Relaxed structures from a DFT study of interstitial H in amorphous In-Sn-Zn oxide (In:Sn:Zn = 3:1:2)

They can include metastable forms and reference structures, such as a clean host or a free molecule. Learned potentials proposed many of the starting structures, and made any amorphous part.

A periodic cell (HIn30O85Sn10Zn20, charge +1), relaxed in r2SCAN:
146
Lattice="12.2943 0 0 0 12.2943 0 0 0 12.2943" pbc="T T T"
O 10.906 1.355 0.174
O 6.924 10.949 0.187
In 10.937 5.175 0.257
O 0.792 5.04 0.607
In 4.944 6.494 0.677
O 8.989 8.435 0.725
In 3.471 0.014 0.832
O 3.375 10.116 0.842
O 8.004 1.848 0.926
O 3.412 2.768 0.912
O 5.682 4.577 0.872
In 5.452 9.585 0.887
Zn 8.922 10.436 0.867
Zn 1.577 3.289 1.078
In 11.11 8.359 1.108
In 7.761 3.987 1.184
O 11.039 10.424 1.165
Zn 1.529 6.642 1.402
Zn 6.932 0.349 1.55
O 10.075 3.785 1.626
O 0.971 8.568 1.568
O 5.075 0.876 1.802
O 6.076 7.877 1.906
O 11.103 6.504 2.048
O 3.384 6.728 1.953
Zn 8.034 7.627 2.133
In 10.88 1.956 2.213
O 8.166 5.708 2.427
In 4.713 3.09 2.496
O 12.017 0.261 2.664
O 0.638 2.841 2.741
O 8.928 11.184 2.698
In 2.199 9.788 2.778
O 5.53 10.444 2.913
O 2.69 11.825 2.871
Zn 9.921 5.154 3.021
O 6.666 3.592 3.07
In 11.086 10.798 3.284
O 1.352 6.173 3.479
O 6.824 0.61 3.693
In 1.407 1.012 3.666
O 10.511 8.744 3.687
In 4.719 12.252 3.745
O 3.745 4.48 3.836
O 9.649 1.718 3.909
O 3.464 1.829 4.002
Zn 0.803 4.338 3.993
Sn 3.302 6.503 3.972
In 11.928 7.228 3.999
O 3.413 8.652 4.02
O 7.702 7.762 4.126
In 5.808 8.745 4.074
In 7.078 5.627 4.283
O 11.274 5.179 4.417
O 0.63 10.187 4.352
O 5.275 6.646 4.534
Sn 8.287 11.817 4.468
In 7.556 2.46 4.575
O 8.598 4.305 4.934
O 10.213 11.538 5.156
In 9.094 8.661 5.348
O 0.305 1.117 5.474
O 5.695 2.821 5.544
Sn 3.695 3.273 5.497
O 7.554 10.271 5.464
O 4.225 11.43 5.583
Sn 10.562 1.211 5.666
O 1.732 4.042 5.699
Zn 3.492 9.447 5.801
O 0.318 7.685 5.93
O 8.317 1.038 6.023
O 2.941 6.731 5.993
Sn 10.198 4.834 6.072
O 9.498 6.726 6.233
O 5.285 8.855 6.255
Sn 0.3 9.669 6.287
O 10.89 3.015 6.481
Zn 0.915 2.59 6.661
O 6.795 5.73 6.704
O 10.568 9.266 6.696
O 2.921 1.86 6.818
In 4.869 6.692 6.806
Zn 1.383 5.957 6.924
O 2.229 10.286 6.966
Zn 6.221 3.852 7.099
O 4.3 4.454 7.119
Sn 3.311 12.242 7.146
O 11.76 5.422 7.372
In 6.443 10.258 7.366
O 10.352 0.643 7.646
O 7.79 8.463 7.585
Zn 10.095 10.922 7.565
Zn 11.235 7.409 7.672
O 12.141 11.059 7.76
Sn 8.294 6.454 7.92
O 9.146 4.549 7.981
In 8.39 1.121 8.239
O 5.01 12.144 8.21
H 8.39 8.81 8.272
O 8.287 11.139 8.336
Zn 12.153 0.661 8.415
O 6.91 2.628 8.384
O 0.475 2.549 8.523
Zn 3.135 3.989 8.557
O 0.44 8.368 8.565
In 11.081 3.818 8.688
O 4.852 7.305 8.76
O 2.069 5.543 8.892
O 2.207 12.239 8.876
O 9.833 7.17 9.033
In 1.271 10.241 9.138
O 5.975 10.093 9.49
In 5.522 1.456 9.652
O 7.358 6.081 9.689
O 9.427 2.465 9.846
O 3.648 2.59 9.78
Zn 6.19 8.043 9.949
Zn 4.298 10.912 9.943
In 7.879 4.017 9.971
In 3.328 7.33 10.079
O 2.983 9.53 10.109
O 7.361 0.502 10.168
O 0.057 0.646 10.324
Zn 12.215 7.986 10.367
O 7.939 8.806 10.444
Sn 7.693 10.785 10.42
Sn 2.157 1.19 10.511
O 11.6 4.348 10.654
O 6.301 3.007 10.947
In 1.412 5.089 10.863
O 4.09 0.283 11.01
In 8.988 7.145 11.018
Zn 11.834 2.421 11.112
O 0.34 9.959 11.058
O 3.589 5.478 11.321
O 1.6 7.314 11.271
O 1.468 2.907 11.354
O 9.405 11.419 11.383
In 8.966 1.216 11.527
In 4.478 3.653 11.623
O 11.036 7.16 11.626
O 5.016 8.049 11.584
O 8.806 5.053 11.783
Zn 1.984 9.256 11.997
In 11.902 11.711 12.045
O 1.639 0.236 12.273

A periodic cell (HIn30O85Sn10Zn20, charge +1), relaxed in HSE06:
146
Lattice="12.2943 0 0 0 12.2943 0 0 0 12.2943" pbc="T T T"
O 1.65 0.264 0.01
O 10.905 1.35 0.169
In 10.947 5.186 0.229
O 6.894 10.95 0.189
O 0.793 5.046 0.586
In 4.933 6.501 0.688
O 9.001 8.435 0.743
O 5.725 4.619 0.836
In 3.47 12.26 0.839
O 7.98 1.87 0.883
O 3.442 2.846 0.92
In 5.454 9.585 0.902
O 3.382 10.1 0.856
Zn 8.925 10.435 0.872
Zn 1.589 3.298 1.07
In 11.112 8.362 1.114
In 7.768 4.003 1.181
O 11.06 10.422 1.166
Zn 1.518 6.628 1.44
Zn 6.899 0.387 1.526
O 10.097 3.791 1.598
O 0.982 8.568 1.573
O 5.036 0.864 1.814
O 6.07 7.88 1.905
O 11.145 6.511 2.036
O 3.386 6.691 1.974
Zn 8.024 7.614 2.128
In 10.895 1.966 2.204
In 4.704 3.091 2.518
O 8.177 5.697 2.451
O 12.015 0.264 2.65
O 0.645 2.839 2.733
O 8.942 11.157 2.718
In 2.193 9.775 2.797
O 5.504 10.423 2.938
O 2.678 11.807 2.881
O 6.66 3.571 3.042
Zn 9.956 5.17 2.981
In 11.089 10.804 3.284
O 1.356 6.169 3.505
O 6.827 0.587 3.68
In 1.4 1.007 3.655
O 10.533 8.735 3.687
In 4.709 12.242 3.749
O 9.657 1.744 3.89
O 3.752 4.473 3.859
O 3.453 1.825 4
Zn 0.793 4.33 4.005
Sn 3.308 6.487 3.988
In 11.941 7.229 4.016
O 3.399 8.635 4.032
O 7.697 7.768 4.128
In 5.797 8.721 4.071
In 7.093 5.638 4.297
O 11.254 5.194 4.419
O 0.62 10.189 4.363
O 5.284 6.636 4.532
Sn 8.288 11.809 4.465
In 7.545 2.449 4.551
O 8.553 4.293 4.973
O 10.214 11.564 5.135
In 9.113 8.653 5.322
O 0.279 1.136 5.44
O 5.687 2.813 5.52
Sn 3.69 3.258 5.502
O 7.602 10.269 5.487
Sn 10.546 1.227 5.647
O 4.215 11.457 5.593
O 1.733 4.027 5.704
Zn 3.511 9.481 5.798
O 0.332 7.705 5.931
O 8.315 1.036 5.993
O 2.961 6.699 5.995
Sn 10.175 4.833 6.064
O 9.473 6.721 6.228
O 5.297 8.858 6.249
Sn 0.301 9.678 6.295
O 10.865 3.024 6.458
Zn 0.903 2.573 6.654
O 6.786 5.734 6.723
O 10.57 9.274 6.669
O 2.908 1.843 6.806
In 4.872 6.687 6.814
Zn 1.392 5.933 6.928
O 2.224 10.305 6.96
Zn 6.225 3.835 7.079
O 4.304 4.429 7.113
Sn 3.307 12.246 7.162
O 11.743 5.431 7.349
In 6.488 10.213 7.37
Zn 10.088 10.925 7.544
O 10.329 0.646 7.624
O 7.788 8.445 7.63
Zn 11.231 7.42 7.664
O 12.14 11.062 7.755
Sn 8.294 6.442 7.922
O 9.158 4.555 7.984
In 8.381 1.115 8.232
O 4.985 12.163 8.236
H 8.392 8.776 8.315
O 8.285 11.139 8.345
Zn 12.11 0.66 8.441
O 6.918 2.613 8.371
O 0.421 2.544 8.506
Zn 3.159 3.981 8.568
O 0.415 8.404 8.562
In 11.088 3.851 8.673
O 4.844 7.299 8.762
O 2.06 5.511 8.892
O 2.214 12.241 8.891
O 9.821 7.177 9.024
In 1.268 10.254 9.139
O 5.983 10.097 9.475
In 5.524 1.462 9.653
O 7.376 6.064 9.686
O 3.655 2.579 9.798
O 9.41 2.462 9.856
Zn 4.295 10.922 9.918
In 7.887 4.011 9.974
Zn 6.183 8.045 9.959
In 3.341 7.34 10.092
O 2.982 9.532 10.094
O 7.351 0.496 10.164
O 0.087 0.635 10.341
Zn 12.224 8.012 10.375
Sn 7.677 10.787 10.426
Sn 2.177 1.182 10.531
O 7.927 8.81 10.475
O 11.611 4.348 10.64
O 6.289 3.023 10.911
In 1.428 5.085 10.861
O 4.077 0.275 11.029
In 8.993 7.15 11.004
Zn 11.845 2.415 11.095
O 0.361 9.987 11.066
O 1.606 7.314 11.243
O 1.478 2.901 11.346
O 3.591 5.482 11.309
O 9.366 11.418 11.396
In 8.968 1.209 11.52
In 4.501 3.68 11.627
O 11.028 7.178 11.625
O 5.006 8.047 11.598
O 8.82 5.074 11.783
Zn 1.99 9.246 11.996
In 11.938 11.726 12.079

A periodic cell (HIn30O85Sn10Zn20, net moment 1 μB), relaxed in r2SCAN:
146
Lattice="12.2943 0 0 0 12.2943 0 0 0 12.2943" pbc="T T T"
O 6.862 10.889 0.054
O 10.863 1.346 0.192
In 10.916 5.188 0.277
O 0.781 5.058 0.622
In 4.907 6.488 0.675
O 8.977 8.446 0.737
In 3.492 0.014 0.813
In 5.44 9.575 0.843
O 3.361 10.105 0.833
Zn 8.873 10.432 0.832
O 7.941 1.896 0.876
O 3.413 2.746 0.901
O 5.655 4.57 0.872
Zn 1.58 3.298 1.072
In 7.743 3.992 1.175
In 11.074 8.374 1.155
O 10.969 10.456 1.242
Zn 1.482 6.663 1.435
Zn 7.004 0.331 1.637
O 10.075 3.78 1.625
O 0.946 8.605 1.564
O 5.116 0.855 1.789
O 3.349 6.77 1.946
O 6.06 7.874 1.874
O 11.067 6.504 2.079
Zn 8.016 7.602 2.117
In 10.863 1.943 2.221
O 8.147 5.689 2.419
O 8.507 11.497 2.429
In 4.723 3.078 2.483
O 12.042 0.258 2.663
O 0.636 2.841 2.725
In 2.245 9.784 2.76
O 2.678 11.842 2.844
O 5.477 10.437 2.888
O 6.651 3.594 3.099
Zn 9.886 5.107 3.053
In 11.262 10.753 3.341
O 1.324 6.205 3.482
In 1.423 1.038 3.664
O 10.498 8.773 3.675
In 4.693 12.247 3.735
O 3.708 4.491 3.803
O 6.694 0.699 3.877
O 9.621 1.733 3.896
O 3.478 1.851 3.999
Zn 0.8 4.352 3.959
Sn 3.285 6.522 3.967
In 11.862 7.203 4.044
O 3.413 8.659 4.025
O 7.712 7.749 4.092
In 5.824 8.755 4.052
In 7.068 5.626 4.305
O 11.278 5.13 4.417
O 0.714 10.137 4.426
Sn 8.237 11.86 4.374
O 5.264 6.657 4.497
In 7.51 2.504 4.674
O 8.629 4.314 4.903
O 10.16 11.534 4.969
O 7.52 10.297 5.342
In 9.039 8.655 5.408
O 0.283 1.109 5.457
Sn 3.673 3.308 5.486
Sn 10.531 1.171 5.647
O 5.692 2.972 5.641
O 4.077 11.486 5.554
O 1.697 4.043 5.677
Zn 3.484 9.525 5.779
O 8.356 1.03 6.016
O 2.945 6.726 5.982
O 0.32 7.619 5.953
Sn 10.206 4.795 6.089
O 9.622 6.705 6.209
O 5.252 8.881 6.205
Sn 0.348 9.598 6.381
O 10.849 2.965 6.506
O 10.616 9.293 6.635
Zn 0.863 2.601 6.652
O 6.806 5.731 6.661
O 2.892 1.904 6.818
In 4.895 6.744 6.764
Zn 1.401 5.915 6.904
O 2.242 10.268 7.036
O 4.185 4.51 7.108
Sn 3.267 12.282 7.169
Zn 6.102 3.929 7.271
O 7.842 8.382 7.252
In 6.622 10.041 7.346
O 11.784 5.353 7.382
O 10.365 0.566 7.614
Zn 11.255 7.35 7.636
Zn 10.125 10.819 7.682
O 12.142 11.037 7.817
Sn 8.327 6.573 7.885
O 9.126 4.593 7.996
In 8.407 1.068 8.223
O 6.924 2.546 8.339
O 8.318 11.116 8.34
O 4.913 12.2 8.277
Zn 12.145 0.658 8.431
O 0.46 2.554 8.526
O 0.437 8.403 8.53
Zn 3.066 3.957 8.56
In 11.052 3.808 8.716
O 4.838 7.307 8.736
H 5.877 4.715 8.821
O 2.043 5.544 8.902
O 2.122 12.291 8.871
O 9.916 7.134 9.052
In 1.273 10.266 9.188
O 5.984 10.059 9.402
In 5.52 1.461 9.649
O 7.389 6.151 9.664
O 9.427 2.458 9.829
O 3.621 2.594 9.798
In 7.878 4.04 9.902
Zn 6.193 8.007 9.943
Zn 4.327 10.921 9.877
O 7.356 0.48 10.147
In 3.318 7.337 10.064
O 2.988 9.557 10.131
Zn 12.167 7.992 10.334
O 0.018 0.657 10.352
Sn 7.683 10.748 10.386
Sn 2.134 1.193 10.535
O 7.91 8.776 10.474
O 11.58 4.352 10.679
O 6.297 3.036 10.902
In 1.386 5.106 10.873
O 4.066 0.279 11.008
In 9.006 7.146 10.997
Zn 11.8 2.422 11.139
O 0.298 9.957 11.083
O 1.571 7.334 11.226
O 3.56 5.479 11.334
O 1.438 2.912 11.369
O 9.401 11.411 11.365
In 8.923 1.208 11.517
In 4.468 3.656 11.606
O 4.981 8.019 11.554
O 11.038 7.18 11.66
O 8.793 5.059 11.761
Zn 1.957 9.248 12.001
In 11.858 11.711 12.068
O 1.625 0.219 12.286

A periodic cell (HIn30O85Sn10Zn20, net moment 1 μB), relaxed in HSE06:
146
Lattice="12.2943 0 0 0 12.2943 0 0 0 12.2943" pbc="T T T"
O 1.648 0.276 0.036
O 6.831 10.853 0.014
O 10.87 1.323 0.186
In 10.93 5.207 0.235
O 0.778 5.055 0.61
In 4.892 6.489 0.69
O 8.986 8.451 0.732
O 7.926 1.921 0.812
O 5.689 4.605 0.839
O 3.369 10.108 0.849
Zn 8.875 10.447 0.816
In 3.499 12.29 0.832
O 3.43 2.8 0.939
In 5.436 9.593 0.892
Zn 1.58 3.295 1.077
In 7.739 4.012 1.131
In 11.084 8.378 1.202
O 10.977 10.453 1.234
O 10.07 3.792 1.547
Zn 1.478 6.65 1.458
O 0.95 8.594 1.598
Zn 7.005 0.398 1.662
O 5.094 0.85 1.815
O 6.053 7.875 1.869
O 3.35 6.717 1.972
O 11.095 6.499 2.071
Zn 8 7.599 2.103
In 10.884 1.965 2.2
O 8.167 5.684 2.389
O 8.479 11.497 2.414
In 4.71 3.068 2.535
O 12.045 0.258 2.624
O 0.627 2.84 2.731
In 2.24 9.771 2.78
O 5.459 10.413 2.934
O 2.677 11.82 2.864
Zn 9.919 5.106 3.001
O 6.657 3.598 3.056
In 11.266 10.762 3.327
O 1.33 6.189 3.517
In 1.41 1.025 3.653
O 10.521 8.761 3.672
O 6.703 0.674 3.847
In 4.679 12.242 3.758
O 9.649 1.784 3.872
O 3.715 4.478 3.85
O 3.443 1.841 4.007
Zn 0.802 4.334 3.993
Sn 3.287 6.499 3.986
O 3.396 8.63 4.04
In 11.879 7.195 4.061
O 7.707 7.736 4.084
In 5.812 8.723 4.069
In 7.07 5.614 4.246
O 11.264 5.131 4.413
O 0.692 10.15 4.423
Sn 8.218 11.823 4.361
O 5.273 6.638 4.49
In 7.536 2.486 4.596
O 8.596 4.314 4.918
O 10.144 11.552 4.918
O 7.532 10.268 5.341
O 0.252 1.11 5.426
In 9.046 8.626 5.391
O 5.664 2.86 5.524
Sn 3.669 3.283 5.513
Sn 10.514 1.177 5.621
O 4.101 11.47 5.584
O 1.703 4.034 5.715
Zn 3.487 9.514 5.79
O 8.347 1.02 5.973
O 2.973 6.682 6.004
O 0.328 7.638 5.965
Sn 10.199 4.781 6.072
O 9.627 6.689 6.216
O 5.241 8.833 6.245
Sn 0.322 9.612 6.356
O 10.825 2.962 6.493
O 6.799 5.694 6.645
O 10.599 9.29 6.624
Zn 0.864 2.56 6.652
O 2.87 1.875 6.81
In 4.907 6.698 6.762
Zn 1.383 5.918 6.908
O 2.207 10.249 7.018
Zn 6.218 3.841 7.092
O 4.294 4.441 7.137
O 7.827 8.335 7.229
Sn 3.269 12.277 7.176
In 6.647 10.009 7.32
O 11.759 5.368 7.385
O 10.332 0.55 7.581
Zn 11.207 7.351 7.698
Zn 10.117 10.81 7.685
Sn 8.302 6.524 7.827
O 12.133 11.02 7.824
O 9.127 4.577 7.994
In 8.381 1.049 8.188
O 6.951 2.59 8.336
O 8.298 11.091 8.335
O 4.907 12.262 8.28
Zn 12.083 0.637 8.464
O 0.409 2.521 8.517
Zn 3.141 3.989 8.579
O 0.359 8.383 8.589
In 11.06 3.817 8.7
O 4.954 7.087 8.827
O 2.078 5.56 8.922
O 2.168 12.24 8.903
O 9.767 7.068 9.086
In 1.276 10.235 9.167
H 6.182 6.069 9.266
O 5.953 10.117 9.359
O 7.142 5.903 9.473
In 5.518 1.482 9.641
O 9.466 2.416 9.836
O 3.619 2.594 9.818
In 7.932 3.931 9.9
Zn 4.269 10.97 9.853
In 3.307 7.267 10.048
Zn 6.028 8.245 10.016
O 3.021 9.483 10.034
O 7.356 0.489 10.115
O 0.059 0.629 10.371
Zn 12.236 8.024 10.424
O 7.834 8.75 10.447
Sn 7.658 10.76 10.373
Sn 2.146 1.186 10.542
O 11.594 4.354 10.661
O 6.27 3.062 10.854
In 1.406 5.071 10.883
O 4.053 0.281 11.031
Zn 11.804 2.406 11.117
In 9.024 7.236 11.063
O 0.391 9.991 11.109
O 3.573 5.454 11.32
O 1.61 7.314 11.266
O 9.359 11.376 11.34
O 1.441 2.903 11.368
In 8.946 1.164 11.51
In 4.479 3.644 11.64
O 4.903 8.034 11.599
O 8.764 5.144 11.662
O 11.043 7.216 11.681
Zn 2.031 9.223 11.99
In 11.953 11.726 12.136

A periodic cell (HIn30O85Sn10Zn20, charge -1), relaxed in r2SCAN:
146
Lattice="12.2943 0 0 0 12.2943 0 0 0 12.2943" pbc="T T T"
O 6.977 10.778 0.006
O 10.937 1.422 0.071
In 10.949 5.244 0.324
O 0.778 5.082 0.624
In 4.904 6.507 0.65
O 8.941 8.538 0.748
In 3.422 0.046 0.781
O 5.608 4.58 0.83
In 5.47 9.616 0.84
O 3.366 10.136 0.825
O 3.344 2.722 0.912
Zn 8.792 10.769 1.013
Zn 1.493 3.263 1.06
In 7.757 4.212 1.102
O 8.661 0.689 1.247
O 10.939 10.547 1.177
Zn 1.514 6.736 1.35
In 11.001 8.453 1.251
O 9.958 3.742 1.633
O 0.891 8.626 1.604
O 5.057 0.846 1.766
Zn 6.944 0.944 1.873
O 3.361 6.796 1.926
O 6.034 7.893 1.866
In 10.436 1.73 2.089
O 10.977 6.51 2.103
Zn 7.983 7.633 2.095
In 4.707 3.096 2.438
O 6.833 2.92 2.585
O 8.015 5.709 2.587
O 0.693 2.864 2.749
In 2.179 9.832 2.75
O 11.819 0.355 2.806
O 2.609 11.898 2.802
O 5.424 10.445 2.879
O 8.881 10.845 3.012
Zn 9.846 5.086 3.06
In 11.029 10.807 3.337
O 1.367 6.2 3.456
In 1.32 1.053 3.624
In 4.649 12.25 3.709
O 3.819 4.531 3.768
O 10.586 8.737 3.755
O 6.708 0.589 3.923
Zn 0.826 4.358 3.932
Sn 3.327 6.544 3.94
O 9.493 1.575 3.991
O 3.527 1.882 3.983
In 11.921 7.181 4.028
O 3.356 8.677 4.008
O 7.715 7.933 4.074
In 5.783 8.812 4.074
O 0.638 10.32 4.33
O 11.292 5.145 4.401
O 5.314 6.704 4.54
In 7.53 2.513 4.577
In 7.292 5.924 4.635
Sn 8.273 11.87 4.586
O 8.641 4.284 4.852
O 10.202 11.524 5.308
In 9.048 8.735 5.43
O 0.329 1.081 5.516
O 5.775 3.129 5.476
Sn 3.725 3.348 5.453
O 7.478 10.337 5.514
O 4.019 11.461 5.505
O 1.765 4.087 5.642
Sn 10.572 1.203 5.709
Zn 3.446 9.475 5.791
O 0.392 7.736 5.922
O 2.967 6.715 5.964
O 9.376 6.652 6.046
O 8.282 1.146 6.148
Sn 10.218 4.841 6.066
O 5.212 8.879 6.242
Sn 0.273 9.727 6.211
O 10.967 3.035 6.425
Zn 0.918 2.64 6.571
O 10.613 9.206 6.732
O 2.958 1.923 6.776
O 6.793 5.712 6.763
In 4.879 6.72 6.798
Zn 1.4 6.041 6.922
O 2.174 10.264 6.968
Sn 3.244 12.285 7.112
O 4.245 4.449 7.152
Zn 6.168 3.878 7.251
O 11.784 5.479 7.324
O 7.808 8.349 7.271
In 6.596 10.026 7.415
Zn 10.096 10.9 7.612
O 10.394 0.679 7.67
Zn 11.314 7.465 7.734
O 12.108 11.032 7.751
O 9.194 4.606 7.929
Sn 8.339 6.571 7.947
O 4.895 12.179 8.221
Zn 12.216 0.695 8.344
In 8.408 1.174 8.299
O 8.318 11.174 8.332
Zn 2.911 3.879 8.448
O 0.593 2.653 8.469
O 6.849 2.757 8.646
In 11.144 3.857 8.651
O 0.539 8.28 8.662
O 4.869 7.307 8.755
O 2.081 12.283 8.785
O 2.051 5.571 8.892
O 9.942 7.105 9.064
In 1.275 10.222 9.079
O 5.995 10.086 9.448
In 5.415 1.393 9.643
O 3.521 2.539 9.699
O 9.604 2.493 9.705
O 7.393 6.03 9.675
Zn 4.317 10.883 9.866
Zn 6.22 8 9.959
O 7.31 0.518 10.141
In 8.152 4.095 10.051
In 3.323 7.327 10.052
O 2.986 9.531 10.066
O 0.03 0.72 10.251
O 7.961 8.778 10.299
Sn 7.755 10.766 10.369
Sn 2.077 1.187 10.483
Zn 12.278 8.018 10.456
O 11.584 4.443 10.64
In 1.393 5.117 10.867
O 3.994 0.224 10.963
O 0.361 10.011 11.02
Zn 11.788 2.499 11.052
In 9.113 7.329 11.065
H 5.726 2.542 11.179
O 9.512 11.478 11.168
O 1.441 2.945 11.344
O 3.569 5.438 11.302
O 1.681 7.347 11.365
In 8.924 1.247 11.515
O 4.99 8.031 11.535
In 4.354 3.583 11.588
O 11.126 7.291 11.742
O 7.729 2.946 11.752
O 8.934 5.398 11.88
In 11.749 11.721 11.903
Zn 1.999 9.335 11.959
O 1.565 0.232 12.239

A periodic cell (HIn30O85Sn10Zn20, charge -1), relaxed in HSE06:
146
Lattice="12.2943 0 0 0 12.2943 0 0 0 12.2943" pbc="T T T"
O 10.919 1.407 0.055
In 10.947 5.254 0.308
O 0.769 5.086 0.607
In 4.899 6.515 0.664
In 3.421 0.013 0.789
O 5.635 4.614 0.813
O 8.959 8.544 0.758
O 3.369 10.13 0.839
O 3.374 2.781 0.919
In 5.464 9.619 0.858
Zn 8.802 10.759 0.984
Zn 1.511 3.277 1.06
In 7.759 4.22 1.098
O 8.63 0.708 1.225
In 11.011 8.45 1.25
O 10.978 10.537 1.181
Zn 1.508 6.718 1.386
O 9.964 3.739 1.621
O 0.906 8.621 1.609
O 5.027 0.826 1.775
Zn 6.919 0.953 1.879
O 3.365 6.755 1.947
O 6.033 7.901 1.861
In 10.378 1.711 2.066
O 11.004 6.513 2.092
Zn 7.984 7.633 2.093
In 4.693 3.099 2.467
O 6.808 2.93 2.583
O 8.026 5.707 2.587
O 11.786 0.372 2.789
O 0.759 2.873 2.764
In 2.165 9.826 2.768
O 2.589 11.889 2.819
O 5.406 10.434 2.902
Zn 9.861 5.087 3.04
O 8.891 10.879 2.994
In 11.023 10.812 3.335
O 1.368 6.207 3.483
In 1.289 1.045 3.606
O 10.59 8.734 3.749
In 4.641 12.251 3.72
O 3.831 4.533 3.803
O 6.708 0.58 3.92
O 9.476 1.583 3.986
O 3.552 1.886 3.99
Zn 0.831 4.359 3.959
Sn 3.329 6.538 3.958
In 11.918 7.184 4.039
O 3.339 8.67 4.015
O 7.711 7.932 4.08
In 5.78 8.796 4.068
O 0.617 10.315 4.337
O 11.283 5.158 4.402
O 5.317 6.71 4.533
In 7.52 2.509 4.572
In 7.292 5.928 4.627
Sn 8.277 11.875 4.577
O 8.618 4.288 4.859
O 10.2 11.548 5.283
In 9.055 8.721 5.427
O 0.304 1.106 5.484
O 5.773 3.103 5.482
Sn 3.728 3.335 5.466
O 7.528 10.34 5.527
O 4.023 11.486 5.525
Sn 10.56 1.213 5.696
O 1.776 4.082 5.666
Zn 3.467 9.503 5.788
O 0.395 7.747 5.919
O 2.987 6.703 5.97
O 8.273 1.14 6.138
Sn 10.207 4.838 6.056
O 9.383 6.648 6.052
O 5.231 8.887 6.233
Sn 0.278 9.727 6.218
O 10.934 3.036 6.405
Zn 0.919 2.627 6.58
O 6.793 5.723 6.748
O 10.617 9.221 6.707
O 2.947 1.91 6.766
In 4.892 6.732 6.795
Zn 1.406 6.018 6.918
O 2.172 10.278 6.959
O 4.263 4.44 7.144
Sn 3.246 12.292 7.13
Zn 6.186 3.878 7.238
O 11.771 5.473 7.313
O 7.819 8.329 7.269
In 6.635 10.003 7.409
O 10.371 0.671 7.648
Zn 10.095 10.903 7.593
Zn 11.306 7.465 7.726
O 12.116 11.034 7.745
O 9.2 4.608 7.917
Sn 8.342 6.555 7.943
O 4.88 12.205 8.243
In 8.396 1.165 8.286
O 8.321 11.164 8.347
Zn 12.173 0.689 8.37
O 0.52 2.623 8.46
Zn 2.986 3.915 8.483
O 6.848 2.744 8.639
In 11.131 3.868 8.644
O 0.512 8.311 8.654
O 4.859 7.292 8.755
O 2.098 12.277 8.802
O 2.046 5.556 8.901
O 9.926 7.109 9.057
In 1.278 10.228 9.076
O 6 10.088 9.42
In 5.417 1.398 9.655
O 3.527 2.535 9.716
O 9.585 2.485 9.688
O 7.401 5.995 9.651
Zn 4.315 10.89 9.85
In 8.143 4.077 10.042
Zn 6.202 8.005 9.964
O 7.306 0.51 10.132
In 3.331 7.324 10.061
O 2.988 9.528 10.052
O 0.057 0.696 10.27
O 7.942 8.77 10.323
Sn 7.738 10.758 10.37
Sn 2.093 1.181 10.495
Zn 12.289 8.042 10.461
O 11.589 4.432 10.633
In 1.398 5.106 10.869
O 3.991 0.227 10.978
Zn 11.8 2.485 11.044
O 0.383 10.033 11.022
In 9.12 7.334 11.055
H 5.747 2.573 11.162
O 9.472 11.457 11.202
O 1.446 2.935 11.341
O 3.567 5.428 11.289
O 1.684 7.343 11.341
In 8.913 1.24 11.499
O 4.974 8.021 11.546
In 4.381 3.601 11.605
O 11.12 7.306 11.736
O 7.752 2.959 11.751
O 8.941 5.419 11.884
In 11.776 11.726 11.927
Zn 2.012 9.322 11.956
O 1.58 0.255 12.259
O 6.944 10.761 12.287
